Relaxed crystal structures

TiPd6Ge (Fm-3m), relaxed in r2SCAN:
{"group": "Fm-3m", "cell": {"a": 7.788}, "sites": [["Ti", "4a", 0, 0, 0], ["Ge", "4b", 0.5, 0.5, 0.5], ["Pd", "24d", 0, 0.25, 0.25]]}

Sc3Pd4Ge (Im-3m), relaxed in r2SCAN:
{"group": "Im-3m", "cell": {"a": 6.49}, "sites": [["Ge", "2a", 0, 0, 0], ["Sc", "6b", 0, 0.5, 0.5], ["Pd", "8c", 0.25, 0.25, 0.25]]}

Pd4Al3Ge (Im-3m), relaxed in r2SCAN:
{"group": "Im-3m", "cell": {"a": 6.13}, "sites": [["Ge", "2a", 0, 0, 0], ["Al", "6b", 0, 0.5, 0.5], ["Pd", "8c", 0.25, 0.25, 0.25]]}

La2Pd6Ge (Fm-3m), relaxed in r2SCAN:
{"group": "Fm-3m", "cell": {"a": 8.852}, "sites": [["Ge", "4a", 0, 0, 0], ["La", "8c", 0.25, 0.25, 0.25], ["Pd", "24e", 0.2766, 0, 0]]}

Th2Pd6Ge (Fm-3m), relaxed in r2SCAN:
{"group": "Fm-3m", "cell": {"a": 8.822}, "sites": [["Ge", "4a", 0, 0, 0], ["Th", "8c", 0.25, 0.25, 0.25], ["Pd", "24e", 0.2769, 0, 0]]}

La3Pd20Ge6 (Fm-3m), relaxed in PBEsol:
{"group": "Fm-3m", "cell": {"a": 12.436}, "sites": [["La", "4a", 0, 0, 0], ["La", "8c", 0.25, 0.25, 0.25], ["Pd", "32f", 0.3834, 0.3834, 0.3834], ["Pd", "48h", 0, 0.1745, 0.1745], ["Ge", "24e", 0.268, 0, 0]]}

Y3Pd20Ge6 (Fm-3m), relaxed in r2SCAN:
{"group": "Fm-3m", "cell": {"a": 12.403}, "sites": [["Y", "4a", 0, 0, 0], ["Y", "8c", 0.25, 0.25, 0.25], ["Pd", "32f", 0.3818, 0.3818, 0.3818], ["Pd", "48h", 0, 0.1738, 0.1738], ["Ge", "24e", 0.2677, 0, 0]]}

Sc3Pd20Ge6 (Fm-3m), relaxed in r2SCAN:
{"group": "Fm-3m", "cell": {"a": 12.272}, "sites": [["Sc", "4a", 0, 0, 0], ["Sc", "8c", 0.25, 0.25, 0.25], ["Pd", "32f", 0.377, 0.377, 0.377], ["Pd", "48h", 0, 0.1722, 0.1722], ["Ge", "24e", 0.2704, 0, 0]]}

Th3Pd20Ge6 (Fm-3m), relaxed in PBEsol:
{"group": "Fm-3m", "cell": {"a": 12.409}, "sites": [["Th", "4a", 0, 0, 0], ["Th", "8c", 0.25, 0.25, 0.25], ["Pd", "32f", 0.3815, 0.3815, 0.3815], ["Pd", "48h", 0, 0.1741, 0.1741], ["Ge", "24e", 0.2688, 0, 0]]}

Th3Pd20Ge6 (Fm-3m), relaxed in r2SCAN:
{"group": "Fm-3m", "cell": {"a": 12.503}, "sites": [["Th", "4a", 0, 0, 0], ["Th", "8c", 0.25, 0.25, 0.25], ["Pd", "32f", 0.3818, 0.3818, 0.3818], ["Pd", "48h", 0, 0.1742, 0.1742], ["Ge", "24e", 0.2683, 0, 0]]}
